Relaxed structures: GaAs/In0.25Al0.0625Ga0.6875As0.6875P0.3125 on GaAs(001)

Each layer is strained to the substrate's lattice, and an alloy is one quasirandom cell.

Bulk In0.25Al0.0625Ga0.6875As0.6875P0.3125, strained in its (001) plane (1 Al, 11 As, 11 Ga, 4 In and 5 P atoms), relaxed in r2SCAN+rVV10:
32
Lattice="7.9917 0 0 0 7.9917 0 0 0 11.4609" pbc="T T T"
Al 0.054 4.058 0.636
Ga 0.056 7.929 0.624
Ga 3.933 4.007 0.692
Ga 3.945 7.979 0.679
As 6.002 0.002 1.946
As 6.006 3.989 1.967
As 1.975 4.002 2.174
As 1.999 7.977 2.153
Ga 1.974 1.985 3.614
In 6.025 1.979 3.606
Ga 2.012 5.997 3.574
In 5.963 6.006 3.574
As 0.1 6.076 5.024
P 0.103 1.908 5.05
As 3.906 2.012 5.14
As 3.881 5.985 5.116
Ga 0.1 0.023 6.47
In 0.041 3.968 6.51
Ga 3.908 7.975 6.523
Ga 3.942 4.022 6.573
As 6.015 7.904 7.795
P 1.988 0 7.926
P 5.911 4.099 7.886
P 2.07 3.998 8.01
Ga 2.012 1.983 9.266
In 5.983 2.021 9.3
Ga 1.968 6.009 9.289
Ga 6.027 5.98 9.316
P 0.025 5.987 10.677
As 3.974 6.002 10.707
As 0.118 2.004 10.769
As 3.882 1.991 10.789

A superlattice of the two layers (2 Al, 42 As, 40 Ga, 6 In and 6 P atoms), relaxed in r2SCAN:
96
Lattice="7.9917 0 0 0 7.9917 0 0 0 34.1461" pbc="T T T"
Ga 0.04 0.053 0.726
Ga 0.04 3.947 0.731
Ga 3.966 0.013 0.756
Ga 3.963 3.983 0.754
As 6.005 0.015 2.114
As 6.002 3.98 2.114
As 1.994 0.012 2.187
As 1.995 3.983 2.19
Ga 5.994 1.998 3.55
Ga 6.004 5.993 3.521
Ga 2 1.997 3.599
Ga 1.991 5.994 3.573
As 4.008 1.998 4.979
As 7.981 1.998 4.98
As 4.01 5.994 4.953
As 7.981 5.993 4.969
Ga 4.003 4.001 6.377
Ga 7.987 3.998 6.383
Ga 4.003 7.986 6.376
Ga 7.987 7.989 6.382
As 2 3.998 7.785
As 5.993 3.998 7.793
As 2 7.989 7.784
As 5.993 7.989 7.792
Ga 1.999 1.997 9.197
Ga 5.993 1.997 9.197
Ga 1.999 5.994 9.199
Ga 5.993 5.994 9.199
As 3.999 1.997 10.608
As 7.989 1.996 10.606
As 3.999 5.993 10.608
As 7.989 5.994 10.604
Ga 4.003 3.996 12.017
Ga 7.985 3.997 12.011
Ga 4.002 7.99 12.018
Ga 7.986 7.989 12.018
As 1.995 3.998 13.405
As 5.997 3.998 13.439
As 1.998 7.987 13.412
As 5.993 7.987 13.442
Ga 1.993 1.999 14.802
Ga 1.998 5.989 14.817
Ga 5.998 1.997 14.85
Ga 5.994 5.992 14.866
As 0.026 2.001 16.242
As 3.97 2.006 16.223
As 0.028 5.987 16.257
As 3.969 5.982 16.255
Ga 3.954 0.015 17.628
Ga 0.046 0.005 17.655
Al 0.031 3.987 17.667
Ga 3.955 3.977 17.671
As 5.981 0.016 18.948
As 5.994 3.973 18.992
As 2.019 0.021 19.13
As 1.99 3.968 19.151
Ga 2.018 5.997 20.522
Ga 1.989 1.986 20.624
In 6.009 1.97 20.627
In 5.958 6.012 20.564
P 0.106 1.907 22.042
As 0.111 6.078 21.989
As 3.87 5.986 22.092
As 3.902 2.015 22.156
Ga 0.105 0.018 23.45
In 0.041 3.976 23.488
Ga 3.904 7.968 23.509
Ga 3.939 4.033 23.565
As 6.015 7.901 24.773
P 5.91 4.1 24.87
P 1.987 7.986 24.908
P 2.068 4 24.995
Ga 2.013 1.979 26.24
In 5.976 2.017 26.283
Ga 1.969 6.01 26.271
Ga 6.023 5.98 26.294
P 0.024 5.989 27.643
As 0.12 2.005 27.739
As 3.971 6.011 27.69
As 3.874 1.983 27.776
Ga 0.053 7.926 29.045
Ga 3.922 4.012 29.12
Al 0.059 4.065 29.054
Ga 3.938 7.977 29.146
As 6.02 -0.001 30.386
As 6.009 3.996 30.362
As 1.966 4.02 30.605
As 1.965 7.969 30.604
Ga 1.942 1.998 32.029
In 6.056 2.005 32.006
Ga 1.99 5.994 32.044
In 5.995 5.986 31.992
P 0.096 2.003 33.51
As 3.911 1.996 33.477
As 0.079 5.991 33.532
As 3.913 5.995 33.522
